Relaxed point defects in Cs3Na2SnP3 (Cmce)

Each is one defect in a periodic cell, named by the atoms that it adds and removes. Nearby atoms may have rearranged, and its site needn't be the most stable one. Unless it was free, the lattice is the bulk crystal's, which may come from another functional.

P in place of one Na atom (Cs24Na15P25Sn8, charge -2), loosely relaxed in r2SCAN+rVV10:
72
Lattice="-10.1476 3.4042 0 0 13.6166 0 0 6.8083 -16.1477" pbc="T T T"
Sn -1.777 10.259 -16.143
Na -4.983 13.767 -16.052
Sn -1.896 16.901 -16.099
Sn -8.548 20.096 -16.122
Na -5.029 20.258 -16.115
Sn -8.356 13.551 -16.049
Na -1.693 13.577 -15.956
Na -8.614 16.892 -16.011
Na -5.273 16.995 -16.039
P -3.296 8.722 -14.771
P -0.099 18.231 -14.845
P -0.047 11.527 -14.644
P -3.294 15.52 -14.504
P -7.059 18.808 -14.515
P -6.841 12.398 -14.406
Cs -7.008 8.933 -14.182
Cs -10.11 11.574 -13.416
Cs -3.42 18.937 -13.317
Cs -3.424 12.057 -13.236
Cs -6.817 15.576 -13.156
Cs -0.094 15.083 -13.098
Cs -10.086 8.372 -11.064
Cs -3.528 8.717 -11.01
Cs -0.005 11.681 -10.966
Cs -6.753 12.119 -10.866
Cs -3.458 15.532 -10.863
Cs -6.775 19.024 -10.918
P -3.181 5.352 -9.568
P -6.949 8.758 -9.538
P -3.219 12.16 -9.512
P -6.943 15.563 -9.502
P -0.015 8.229 -9.435
P -0.02 15.021 -9.423
Na -5.16 6.837 -8.083
Na -8.561 6.851 -8.081
Sn -1.786 6.862 -8.075
Na -1.65 10.241 -8.05
Sn -8.376 10.265 -8.08
Sn -8.371 17.071 -8.07
Na -1.615 17.056 -8.059
Na -4.969 10.273 -8.048
Na -8.51 13.666 -8.028
Na -5.181 13.672 -7.98
Sn -1.782 13.659 -8.047
Na -4.978 17.071 -8.033
P -0.005 5.495 -6.715
P -0.006 12.276 -6.711
P -6.963 18.611 -6.654
P -3.208 8.335 -6.569
P -6.961 11.741 -6.59
P -3.165 15.166 -6.553
Cs -6.77 8.383 -5.368
Cs -3.282 4.881 -5.198
Cs -6.816 15.231 -5.166
Cs -3.308 11.838 -5.11
Cs -10.107 12.195 -5.021
Cs -10.089 18.776 -4.946
Cs -6.45 5.48 -3.091
Cs -6.677 11.317 -2.953
Cs -10.116 8.653 -2.911
Cs -3.413 8.313 -2.848
Cs -3.602 15.197 -2.669
Cs -10.053 15.509 -2.661
P -7.021 14.25 -1.802
P -6.899 16.356 -1.83
P -3.112 5.058 -1.473
P -7.013 8.342 -1.362
P -3.282 11.607 -1.421
P -0.019 2.063 -1.258
P -0.195 8.596 -1.29
Na -5.126 3.813 -0.013
Na -1.576 13.576 -0.047

P in place of one Na atom (Cs24Na15P25Sn8, charge +1, atomic moments summing to 0.4 μB), loosely relaxed in r2SCAN+rVV10:
72
Lattice="-10.1476 3.4042 0 0 13.6166 0 0 6.8083 -16.1477" pbc="T T T"
P -8.278 10.45 -16.071
Sn -1.932 16.951 -16.103
Na -1.556 20.335 -16.049
Sn -8.609 20.453 -15.952
Na -4.977 20.463 -16.042
P -6.918 11.972 -15.06
P -10.117 14.982 -14.842
P -3.163 8.708 -14.671
P -3.351 15.394 -14.698
P -7.012 18.971 -14.677
P -0.271 18.24 -14.617
Cs -6.846 8.748 -13.303
Cs -10.048 11.602 -13.319
Cs -3.416 12.056 -13.3
Cs -6.781 15.459 -13.316
Cs -0.107 15.01 -13.154
Cs -3.457 18.868 -13.243
Cs -10.142 8.295 -10.964
Cs -10.145 15.058 -11.004
Cs -3.367 8.673 -10.935
Cs -6.722 12.066 -10.889
Cs -3.404 15.5 -10.907
Cs -6.77 18.931 -10.917
P -3.186 5.3 -9.559
P -6.922 8.727 -9.559
P -3.189 12.114 -9.568
P -6.927 15.506 -9.589
P -10.121 11.583 -9.441
P -10.139 18.378 -9.424
Na -8.49 6.809 -8.087
Na -5.149 6.806 -8.103
Sn -1.762 6.804 -8.093
Sn -8.349 10.212 -8.073
Na -4.951 10.201 -8.081
Na -1.618 10.2 -8.083
Na -8.493 13.613 -8.079
Na -5.147 13.609 -8.073
Sn -1.765 13.6 -8.077
Sn -8.353 17 -8.104
Na -4.956 17.018 -8.116
Na -1.618 17.004 -8.071
P -10.129 8.832 -6.742
P -10.123 15.631 -6.726
P -3.18 8.295 -6.608
P -6.923 11.713 -6.58
P -3.177 15.096 -6.579
P -6.923 18.495 -6.629
Cs -3.416 4.915 -5.295
Cs -6.707 8.319 -5.29
Cs -3.416 11.711 -5.266
Cs -6.711 15.176 -5.251
Cs -10.132 12.121 -5.184
Cs -10.075 18.876 -5.162
Cs -0.003 5.324 -3.051
Cs -6.678 4.948 -2.881
Cs -3.356 8.372 -2.937
Cs -0.052 12.11 -2.903
Cs -3.187 15.076 -2.866
Cs -6.802 11.861 -2.788
P -3.13 4.853 -1.586
P -6.956 8.411 -1.579
P -0.053 8.89 -1.353
P -3.273 11.725 -1.445
P -9.856 5.133 -1.192
P -7.255 15.579 -1.001
Na -4.937 6.83 -0.21
Sn -8.369 6.945 -0.141
Na -4.988 3.41 -0.049
Sn -1.738 3.362 -0.031
Na -1.655 6.773 -0.046
Na -5.238 10.219 -0.008
Na -8.562 10.273 -0.03

P in place of one Na atom (Cs24Na15P25Sn8, charge -1, atomic moments summing to 0.4 μB), loosely relaxed in r2SCAN+rVV10:
72
Lattice="-10.1476 3.4042 0 0 13.6166 0 0 6.8083 -16.1477" pbc="T T T"
Sn -1.817 10.277 -16.14
Na -5.216 10.544 -16.086
Sn -1.863 16.959 -16.074
Na -4.927 20.307 -16.051
Na -1.561 20.434 -16.146
Sn -8.378 13.575 -16.042
Na -1.699 13.61 -15.997
Na -4.999 13.737 -16.05
Na -8.602 16.963 -16.025
Na -5.238 17.037 -16.044
Sn -8.534 20.191 -16.043
P -0.054 18.311 -14.798
P -3.297 8.743 -14.727
P -0.055 11.556 -14.686
P -6.886 12.316 -14.455
P -3.275 15.547 -14.525
P -7.002 18.896 -14.529
Cs -6.942 8.848 -13.564
Cs -10.112 11.599 -13.376
Cs -3.4 18.94 -13.265
Cs -3.428 12.087 -13.247
Cs -6.812 15.568 -13.205
Cs -0.083 15.073 -13.103
Cs -0.005 4.94 -11.02
Cs -3.435 8.717 -10.979
Cs -0.014 11.671 -10.983
Cs -6.763 12.142 -10.879
Cs -3.463 15.516 -10.871
Cs -6.768 18.968 -10.896
P -3.203 5.336 -9.558
P -6.963 8.749 -9.589
P -3.214 12.136 -9.536
P -6.961 15.547 -9.524
P -0.038 8.209 -9.448
P -0.033 15.009 -9.431
Na -8.558 6.841 -8.112
Na -5.173 6.829 -8.115
Sn -1.799 6.835 -8.062
Sn -8.395 10.246 -8.111
Na -4.973 10.244 -8.088
Na -1.658 10.221 -8.053
Na -8.53 13.642 -8.066
Sn -1.791 13.637 -8.064
Na -1.641 17.046 -8.058
Sn -8.392 17.052 -8.082
Na -4.993 17.057 -8.071
Na -5.178 13.633 -8.039
P -0.009 5.467 -6.717
P -0.014 12.261 -6.706
P -6.977 18.588 -6.663
P -3.227 8.314 -6.566
P -6.967 11.718 -6.626
P -3.198 15.143 -6.586
Cs -6.771 8.367 -5.412
Cs -6.762 15.146 -5.315
Cs -3.42 4.87 -5.177
Cs -3.306 11.804 -5.158
Cs -10.125 12.173 -5.06
Cs -0.004 15.439 -5.063
Cs -6.692 5.55 -3.06
Cs -6.625 11.266 -2.997
Cs -0.016 5.301 -2.898
Cs -3.408 8.327 -2.824
Cs -3.426 15.159 -2.758
Cs -10.037 15.594 -2.614
P -6.708 16.246 -1.998
P -6.911 14.222 -1.738
P -3.196 5.04 -1.449
P -3.23 11.654 -1.421
P -0.038 2.107 -1.284
P -7.016 8.382 -1.328
P -0.135 8.691 -1.271

P in place of one Sn atom (Cs24Na16P25Sn7, charge +1), relaxed in r2SCAN+rVV10:
72
Lattice="-10.1476 3.4042 0 0 13.6166 0 0 6.8083 -16.1477" pbc="T T T"
Na -8.549 10.229 -16.142
Na -5.182 10.207 -16.143
Na -4.963 13.617 -16.105
Na -1.611 13.652 -16.118
Sn -1.784 17.02 -16.145
P -0.206 11.441 -14.953
P -2.974 8.894 -14.922
P -0.006 18.404 -14.801
P -6.963 12.122 -14.679
P -3.206 15.53 -14.661
P -6.942 18.93 -14.678
Cs -6.798 8.697 -13.287
Cs -3.381 12.083 -13.336
Cs -6.711 15.505 -13.287
Cs -3.371 18.929 -13.311
Cs -10.142 11.725 -13.202
Cs -0.005 15.169 -13.186
Cs -0.005 4.934 -10.981
Cs -0.002 11.737 -11.026
Cs -3.397 8.713 -10.924
Cs -6.73 12.104 -10.894
Cs -3.398 15.492 -10.888
Cs -6.741 18.906 -10.897
P -3.207 5.324 -9.57
P -6.94 8.721 -9.566
P -3.193 12.114 -9.561
P -6.947 15.529 -9.563
P -0.002 8.187 -9.424
P -10.142 18.393 -9.421
Na -8.508 6.81 -8.073
Na -5.175 6.807 -8.073
Sn -1.783 6.812 -8.079
Sn -8.363 10.214 -8.079
Na -4.972 10.214 -8.072
Na -1.632 10.207 -8.061
Na -8.516 13.624 -8.076
Na -5.171 13.614 -8.076
Sn -1.778 13.616 -8.076
Sn -8.363 17.018 -8.068
Na -4.977 17.025 -8.077
Na -1.632 17.018 -8.093
P 0 5.43 -6.735
P 0.001 12.244 -6.722
P -3.204 8.293 -6.579
P -6.947 11.708 -6.595
P -3.199 15.118 -6.596
P -6.945 18.513 -6.573
Cs -6.739 8.331 -5.254
Cs -3.414 11.748 -5.254
Cs -6.728 15.116 -5.253
Cs -3.373 4.905 -5.24
Cs -10.14 12.083 -5.16
Cs -0.02 15.499 -5.131
Cs -0.012 12.054 -2.974
Cs -6.736 4.897 -2.866
Cs -10.127 8.707 -2.945
Cs -6.758 11.736 -2.865
Cs -3.365 8.311 -2.84
Cs -3.389 15.148 -2.812
P -6.944 8.262 -1.477
P -3.206 11.691 -1.492
P -6.962 15.144 -1.466
P -10.145 12.234 -1.339
P -0.207 2.173 -1.222
P -2.98 4.72 -1.242
P -1.726 3.402 -0.009
Sn -8.381 6.797 -0.005
Na -8.52 10.194 -0.009
Na -5.174 10.208 -0.01
Sn -8.371 13.621 0
Na -4.976 13.607 -0.048
Na -1.617 13.577 -0.048

Cs in place of one P atom (Cs25Na16P23Sn8, charge +2), loosely relaxed in r2SCAN+rVV10:
72
Lattice="-10.1476 3.4042 0 0 13.6166 0 0 6.8083 -16.1477" pbc="T T T"
Na -8.448 10.229 -16.054
Na -5.134 10.215 -16.102
Sn -1.75 10.219 -16.126
Sn -8.341 13.628 -16.114
Na -4.952 13.613 -16.097
Na -1.591 13.605 -16.14
Na -8.509 17.006 -16.131
Na -5.125 16.974 -16.068
Sn -1.724 17 -16.127
Sn -8.332 20.424 -16.122
Na -1.593 20.434 -16.101
Na -4.921 20.454 -16.068
P -10.125 15 -14.778
P -10.106 21.79 -14.782
P -3.161 8.722 -14.653
P -3.134 15.495 -14.652
P -6.904 18.908 -14.686
P -6.906 12.14 -14.638
Cs -3.396 18.888 -13.368
Cs -6.748 8.668 -13.298
Cs -10.109 11.73 -13.252
Cs -3.448 12.089 -13.309
Cs -6.759 15.493 -13.272
Cs -10.053 18.532 -13.225
Cs -3.306 8.546 -11.136
Cs -0.185 11.75 -11.067
Cs -3.182 15.604 -11.113
Cs -0.084 4.928 -11.018
Cs -6.872 12.024 -11.001
Cs -6.784 18.908 -10.961
P -7.089 8.678 -9.581
P -7.102 15.532 -9.594
P -3.321 5.279 -9.543
P -0.177 8.139 -9.496
P -3.368 12.064 -9.481
P -0.163 14.931 -9.366
Na -4.919 14.227 -8.714
Na -4.79 9.735 -8.522
Na -8.749 13.633 -8.309
Na -5.291 6.747 -8.064
Na -8.665 6.809 -8.119
Sn -1.897 6.783 -8.083
Na -1.723 10.157 -8.074
Sn -8.461 10.254 -8.053
Sn -8.47 17.038 -8.078
Na -5.106 17.149 -8.078
Sn -1.877 13.524 -7.993
Na -1.791 16.967 -8.023
P -0.133 5.394 -6.747
P -10.131 15.587 -6.708
P -7.078 18.549 -6.589
P -3.301 8.305 -6.526
Cs -5.548 12.056 -6.478
P -3.361 14.947 -6.482
Cs -3.412 4.921 -5.158
Cs -6.898 8.189 -5.248
Cs -0.017 8.523 -5.154
Cs -6.823 15.419 -5.134
Cs -0.114 15.502 -5.095
Cs -2.596 11.461 -4.793
Cs -10.145 8.659 -2.881
Cs -6.71 4.964 -2.732
Cs -3.462 8.257 -2.731
Cs -3.414 15.125 -2.745
Cs -9.947 15.625 -2.698
Cs -6.637 11.716 -2.609
P -3.182 4.896 -1.453
P -6.918 8.31 -1.461
P -3.171 11.709 -1.387
P -10.102 12.258 -1.379
P -6.867 15.113 -1.421
P -10.105 5.431 -1.306

Cs in place of one P atom (Cs25Na16P23Sn8, charge +4), loosely relaxed in r2SCAN+rVV10:
72
Lattice="-10.1476 3.4042 0 0 13.6166 0 0 6.8083 -16.1477" pbc="T T T"
Na -8.449 10.223 -16.061
Na -5.129 10.218 -16.108
Sn -1.728 10.217 -16.132
Sn -8.335 13.623 -16.122
Na -4.935 13.617 -16.105
Na -5.125 16.965 -16.08
Sn -1.712 17.001 -16.117
Sn -8.336 20.415 -16.112
Na -4.909 20.448 -16.077
Na -1.574 20.423 -16.099
P -10.111 14.989 -14.788
P -10.096 21.778 -14.766
P -3.155 8.719 -14.672
P -6.887 12.138 -14.654
P -3.133 15.496 -14.66
P -6.887 18.908 -14.685
Cs -3.419 18.882 -13.391
Cs -6.732 8.674 -13.318
Cs -10.068 11.722 -13.271
Cs -3.425 12.099 -13.341
Cs -6.752 15.494 -13.288
Cs -10.043 18.486 -13.274
Cs -3.229 8.58 -11.214
Cs -3.162 15.598 -11.151
Cs -0.111 4.821 -11.057
Cs -0.18 11.798 -11.097
Cs -6.823 12.065 -11.037
Cs -6.805 18.904 -10.957
P -7.099 15.551 -9.587
P -3.304 5.326 -9.521
P -0.168 8.155 -9.455
P -7.063 8.711 -9.514
P -3.36 12.062 -9.491
P -0.152 14.95 -9.355
Na -4.879 14.274 -8.751
Na -4.66 9.676 -8.577
Na -8.785 13.73 -8.349
Sn -8.673 10.065 -8.213
Na -8.67 6.755 -8.053
Sn -8.472 17.042 -8.051
Na -5.108 17.146 -8.051
Na -5.3 6.719 -7.996
Sn -1.967 6.832 -8.026
Na -1.722 10.209 -8.018
Sn -1.873 13.532 -7.994
Na -1.822 16.938 -8.007
P -0.157 5.413 -6.721
Cs -5.684 12.024 -6.682
P 0 12.188 -6.687
P -7.074 18.545 -6.562
P -3.316 8.333 -6.486
P -3.372 14.943 -6.49
Cs -6.851 8.16 -5.165
Cs -3.434 4.893 -5.095
Cs -0.054 8.61 -5.093
Cs -6.799 15.404 -5.108
Cs -0.122 15.474 -5.05
Cs -2.727 11.616 -4.791
Cs -10.134 8.663 -2.865
Cs -6.733 4.935 -2.715
Cs -3.431 8.282 -2.716
Cs -3.406 15.129 -2.728
Cs -9.953 15.587 -2.705
Cs -6.619 11.727 -2.619
P -6.902 8.295 -1.462
P -3.177 4.891 -1.444
P -3.165 11.708 -1.368
P -10.093 12.254 -1.36
P -6.864 15.105 -1.397
P -10.097 5.426 -1.301
Na -1.581 6.794 0
Na -8.491 10.188 0.002

Cs in place of one P atom (Cs25Na16P23Sn8, charge +3, atomic moments summing to 0.4 μB), loosely relaxed in r2SCAN+rVV10:
72
Lattice="-10.1476 3.4042 0 0 13.6166 0 0 6.8083 -16.1477" pbc="T T T"
Na -8.446 10.222 -16.065
Na -5.125 10.215 -16.11
Sn -1.743 10.217 -16.125
Sn -8.329 13.626 -16.12
Na -4.944 13.615 -16.102
Na -8.492 16.999 -16.143
Na -5.116 16.969 -16.067
Sn -1.721 16.999 -16.122
Sn -8.316 20.413 -16.119
Na -4.918 20.45 -16.077
Na -1.585 20.43 -16.101
P -10.112 14.995 -14.786
P -10.093 21.779 -14.778
P -3.157 8.716 -14.655
P -3.128 15.49 -14.653
P -6.891 18.902 -14.672
P -6.897 12.134 -14.642
Cs -3.414 18.89 -13.393
Cs -6.728 8.673 -13.328
Cs -10.092 11.724 -13.261
Cs -3.433 12.096 -13.35
Cs -6.744 15.492 -13.304
Cs -10.053 18.5 -13.259
Cs -3.28 8.578 -11.194
Cs -3.172 15.603 -11.167
Cs -0.117 4.843 -11.08
Cs -0.172 11.778 -11.116
Cs -6.842 12.063 -11.053
Cs -6.801 18.888 -10.97
P -7.099 15.535 -9.585
P -3.313 5.307 -9.531
P -7.067 8.711 -9.523
P -3.362 12.057 -9.474
P -0.166 8.143 -9.446
P -0.146 14.934 -9.356
Na -4.87 14.268 -8.771
Na -4.701 9.713 -8.533
Na -8.777 13.707 -8.336
Sn -8.61 10.118 -8.16
Na -8.667 6.765 -8.066
Sn -8.46 17.036 -8.051
Na -5.102 17.139 -8.061
Na -5.295 6.727 -8.014
Sn -1.962 6.811 -8.041
Na -1.719 10.191 -8.022
Sn -1.869 13.527 -7.992
Na -1.814 16.943 -8.017
P -0.149 5.411 -6.742
P -10.14 15.589 -6.693
Cs -5.691 12.083 -6.624
P -7.067 18.546 -6.569
P -3.312 8.323 -6.49
P -3.371 14.943 -6.502
Cs -6.865 8.168 -5.175
Cs -3.435 4.895 -5.099
Cs -0.046 8.585 -5.087
Cs -6.81 15.432 -5.098
Cs -0.112 15.475 -5.046
Cs -2.687 11.568 -4.78
Cs -10.141 8.653 -2.868
Cs -6.712 4.947 -2.712
Cs -3.443 8.275 -2.702
Cs -3.406 15.125 -2.717
Cs -9.974 15.597 -2.711
Cs -6.612 11.73 -2.595
P -3.175 4.894 -1.454
P -6.905 8.308 -1.471
P -3.163 11.711 -1.383
P -10.091 12.254 -1.366
P -6.867 15.109 -1.423
P -10.098 5.428 -1.3
Na -1.583 6.794 0.001

Cs in place of one P atom (Cs25Na16P23Sn8, charge +1, atomic moments summing to 0.3 μB), loosely relaxed in r2SCAN+rVV10:
72
Lattice="-10.1476 3.4042 0 0 13.6166 0 0 6.8083 -16.1477" pbc="T T T"
Na -8.454 10.231 -16.057
Na -5.131 10.219 -16.095
Sn -1.749 10.22 -16.128
Sn -8.335 13.629 -16.115
Na -4.946 13.617 -16.099
Na -1.59 13.605 -16.133
Na -8.498 17.008 -16.112
Na -5.118 16.979 -16.071
Sn -1.722 17.001 -16.115
Sn -8.329 20.429 -16.097
Na -1.585 20.431 -16.108
Na -4.916 20.45 -16.06
P -10.121 14.995 -14.775
P -10.108 21.794 -14.762
P -6.898 18.907 -14.669
P -3.153 8.72 -14.649
P -6.904 12.142 -14.635
P -3.135 15.495 -14.644
Cs -3.395 18.881 -13.35
Cs -6.742 8.675 -13.288
Cs -3.44 12.09 -13.293
Cs -6.752 15.496 -13.273
Cs -10.105 11.733 -13.23
Cs -10.053 18.52 -13.206
Cs -3.31 8.547 -11.111
Cs -3.2 15.577 -11.081
Cs -0.074 4.916 -11.006
Cs -0.178 11.735 -11.029
Cs -6.881 12.025 -10.978
Cs -6.778 18.917 -10.966
P -7.098 15.569 -9.655
P -3.311 5.271 -9.561
P -7.074 8.644 -9.632
P -0.16 8.14 -9.484
P -3.393 12.071 -9.514
P -0.153 14.937 -9.397
Na -4.972 14.197 -8.664
Na -4.805 9.764 -8.52
Na -8.673 6.798 -8.152
Na -8.679 13.634 -8.201
Na -5.289 6.744 -8.098
Sn -1.891 6.774 -8.086
Sn -8.461 10.192 -8.072
Na -1.72 10.168 -8.077
Sn -8.484 17.023 -8.084
Na -5.115 17.14 -8.087
Sn -1.886 13.526 -7.989
Na -1.803 16.945 -8.032
P -0.161 5.35 -6.748
P -10.139 15.548 -6.703
P -3.321 8.3 -6.56
P -7.084 18.579 -6.625
P -3.392 14.983 -6.486
Cs -5.641 12.027 -6.417
Cs -6.891 8.194 -5.286
Cs -3.434 4.931 -5.162
Cs -0.013 8.558 -5.166
Cs -6.717 15.49 -5.069
Cs -0.121 15.477 -5.131
Cs -2.629 11.53 -4.862
Cs -10.144 8.671 -2.905
Cs -3.434 8.28 -2.759
Cs -3.411 15.129 -2.76
Cs -9.917 15.553 -2.765
Cs -6.723 4.971 -2.749
Cs -6.658 11.756 -2.619
P -3.18 4.9 -1.453
P -6.913 8.315 -1.458
P -3.157 11.707 -1.39
P -6.867 15.125 -1.377
P -10.103 5.433 -1.31
P -10.098 12.25 -1.344

Cs in place of one P atom (Cs25Na16P23Sn8, charge -1, atomic moments summing to 0.4 μB), relaxed in r2SCAN+rVV10:
72
Lattice="-10.1476 3.4042 0 0 13.6166 0 0 6.8083 -16.1477" pbc="T T T"
Na -1.615 13.613 -16.127
Na -8.529 17.008 -16.102
Na -5.183 17.013 -16.143
P -10.139 21.875 -14.923
P 0 11.528 -14.8
P -3.21 8.69 -14.723
P -6.92 12.089 -14.708
P -3.183 15.533 -14.661
P -6.952 18.942 -14.676
Cs -10.144 11.538 -13.58
Cs -6.802 8.69 -13.333
Cs -3.367 12.043 -13.346
Cs -6.707 15.448 -13.312
Cs -3.415 18.907 -13.296
Cs -10.138 18.959 -13.235
Cs -10.125 16.011 -11.335
Cs -3.712 8.578 -10.904
Cs -6.432 11.995 -10.897
Cs -3.429 15.484 -10.865
Cs -6.725 18.893 -10.86
Cs -0.017 4.94 -10.772
Cs -0.029 9.384 -10.258
P -3.058 11.954 -9.624
P -7.044 15.362 -9.633
P -3.32 5.236 -9.542
P -6.895 8.676 -9.534
P -10.14 18.571 -9.321
Sn -1.864 6.965 -8.146
Sn -8.346 10.396 -8.141
Sn -1.736 13.567 -8.059
Na -5.03 16.915 -8.083
Sn -8.39 16.966 -8.059
Na -5.202 6.713 -7.979
Na -8.479 6.877 -7.977
Na -5.074 13.455 -8.031
Na -1.689 17.079 -7.992
Na -5.021 10.062 -7.926
Na -1.935 10.217 -7.689
Na -8.214 13.644 -7.726
P -0.016 5.521 -6.779
P -10.14 15.465 -6.683
P -3.231 15.053 -6.592
P -6.938 18.438 -6.563
P -3.371 8.203 -6.366
P -6.791 11.649 -6.396
Cs -3.336 4.906 -5.289
Cs -6.859 8.341 -5.238
Cs -6.633 15.134 -5.153
Cs -0.003 15.451 -5.192
Cs -0.005 8.615 -5.113
Cs -3.448 11.748 -5.097
Cs -10.146 8.685 -2.994
Cs -10.14 15.45 -3.005
Cs -6.681 4.977 -2.93
Cs -3.369 15.163 -2.897
Cs -3.432 8.3 -2.841
Cs -6.766 11.677 -2.831
P -3.191 4.911 -1.491
P -6.944 8.316 -1.462
P -3.236 11.691 -1.498
P -6.908 15.094 -1.532
P -10.135 5.43 -1.382
P 0 8.822 -1.334
Na -8.452 3.402 -0.153
Sn -8.34 13.621 -0.059
Na -1.673 13.607 -0.14
Na -5.163 3.39 -0.044
Sn -1.786 3.401 -0.04
Sn -8.343 6.8 -0.029
Na -4.957 6.812 -0.005
Sn -1.803 10.222 -0.041
Na -4.97 13.599 -0.03

Na in place of one P atom (Cs24Na17P23Sn8, charge +2), relaxed in r2SCAN+rVV10:
72
Lattice="-10.1476 3.4042 0 0 13.6166 0 0 6.8083 -16.1477" pbc="T T T"
Na -8.468 10.208 -16.108
Na -5.14 10.211 -16.127
Sn -1.743 10.217 -16.134
Sn -8.34 13.62 -16.137
Na -4.954 13.612 -16.117
Na -1.585 13.603 -16.137
Na -5.125 16.978 -16.097
Sn -1.722 17.002 -16.127
Sn -8.33 20.416 -16.14
Na -4.932 20.443 -16.105
Na -1.582 20.431 -16.128
P -10.115 14.995 -14.781
P -10.101 21.786 -14.781
P -3.162 8.717 -14.661
P -6.915 12.122 -14.666
P -3.136 15.499 -14.653
P -6.897 18.913 -14.688
Cs -3.403 18.91 -13.39
Cs -6.742 8.67 -13.316
Cs -10.104 11.73 -13.254
Cs -3.467 12.09 -13.332
Cs -6.765 15.489 -13.296
Cs -10.043 18.526 -13.234
Cs -3.287 8.566 -11.091
Cs -3.171 15.65 -11.147
Cs -0.075 4.944 -11.008
Cs -0.248 11.764 -11.049
Cs -6.876 12.026 -11.026
Cs -6.769 18.931 -10.957
P -7.065 8.664 -9.58
P -7.18 15.596 -9.621
P -3.282 5.284 -9.501
P -0.091 8.158 -9.423
P -3.484 12.053 -9.401
P -0.226 14.96 -9.333
Na -4.943 14.359 -8.802
Na -4.819 9.686 -8.38
Na -8.729 13.68 -8.256
Na -8.655 6.821 -8.078
Na -5.277 6.71 -8.021
Sn -1.844 6.784 -8.041
Sn -8.363 10.249 -8.048
Na -1.742 10.159 -8.031
Sn -1.941 13.535 -7.987
Na -1.805 16.976 -7.973
Sn -8.531 17.057 -8.047
Na -5.139 17.171 -8.037
Na -5.548 12.234 -7.21
P -0.036 5.451 -6.703
P -0.081 12.194 -6.691
P -7.115 18.538 -6.557
P -3.263 8.252 -6.496
P -3.483 14.912 -6.497
Cs -6.848 8.214 -5.191
Cs -3.405 4.916 -5.12
Cs -0.012 8.635 -5.129
Cs -6.863 15.312 -5.148
Cs -0.154 15.493 -5.078
Cs -3.008 11.583 -4.933
Cs -10.134 8.683 -2.884
Cs -6.738 4.93 -2.76
Cs -10.053 15.538 -2.796
Cs -3.419 8.283 -2.736
Cs -6.633 11.729 -2.708
Cs -3.431 15.127 -2.747
P -3.177 4.897 -1.453
P -6.91 8.302 -1.475
P -6.895 15.103 -1.46
P -3.164 11.702 -1.41
P -10.102 12.238 -1.365
P -10.11 5.431 -1.332
Na -8.485 10.2 -0.003

Na in place of one P atom (Cs24Na17P23Sn8, charge -2), relaxed in r2SCAN+rVV10:
72
Lattice="-10.1476 3.4042 0 0 13.6166 0 0 6.8083 -16.1477" pbc="T T T"
Na -5.175 17.037 -16.122
P -0.007 11.627 -14.88
P -3.251 8.738 -14.755
P -6.903 12.127 -14.751
P -10.145 21.829 -14.827
P -3.202 15.528 -14.655
P -6.946 18.945 -14.655
Cs -0.009 8.318 -13.579
Cs -6.839 8.737 -13.3
Cs -3.347 12.062 -13.319
Cs -6.769 15.442 -13.282
Cs -3.351 18.94 -13.263
Cs -0.002 15.252 -13.206
Cs -10.14 15.47 -11.132
Cs -3.619 8.621 -10.945
Cs -6.525 12.011 -10.909
Cs -3.425 15.517 -10.868
Cs -6.718 18.91 -10.867
Cs -10.119 8.286 -10.807
Na -0.001 8.382 -9.948
P -3.221 12.125 -9.557
P -3.303 5.209 -9.516
P -6.853 8.626 -9.484
P -6.928 15.495 -9.545
P -10.138 18.449 -9.335
Sn -1.861 6.916 -8.091
Sn -8.306 10.314 -8.076
Na -5.18 6.746 -7.982
Na -8.486 6.833 -7.968
Na -1.812 10.192 -7.993
Na -8.356 13.591 -7.991
Na -5.14 13.56 -7.984
Sn -1.775 13.59 -8.045
Sn -8.367 16.973 -8.047
Na -4.989 16.969 -8.025
Na -1.653 17.053 -7.985
Na -4.993 10.137 -7.944
P -0.01 5.433 -6.704
P -10.132 15.531 -6.714
P -3.194 15.077 -6.537
P -6.965 18.438 -6.528
P -3.343 8.266 -6.378
P -6.809 11.7 -6.391
Cs -3.354 4.933 -5.259
Cs -6.814 8.345 -5.218
Cs -0.001 8.627 -5.158
Cs -3.385 11.703 -5.171
Cs -6.696 15.1 -5.186
Cs -0.01 15.456 -5.144
Cs -10.139 8.709 -2.984
Cs -0.001 12.058 -2.985
Cs -6.712 4.958 -2.897
Cs -3.398 15.142 -2.867
Cs -3.413 8.335 -2.832
Cs -6.747 11.714 -2.819
P -3.209 4.92 -1.529
P -6.928 8.338 -1.489
P -3.214 11.714 -1.468
P -6.949 15.106 -1.504
P -10.14 5.436 -1.399
P -0.005 8.841 -1.357
Na -8.496 3.407 -0.088
Na -5.186 3.417 -0.058
Sn -1.793 3.427 -0.063
Sn -8.349 6.829 -0.056
Na -1.654 13.624 -0.059
Na -4.955 6.83 -0.019
Na -1.639 6.826 -0.04
Na -8.51 10.234 -0.009
Sn -1.788 10.22 -0.001
Sn -8.366 13.617 -0.014
Na -4.986 13.624 0
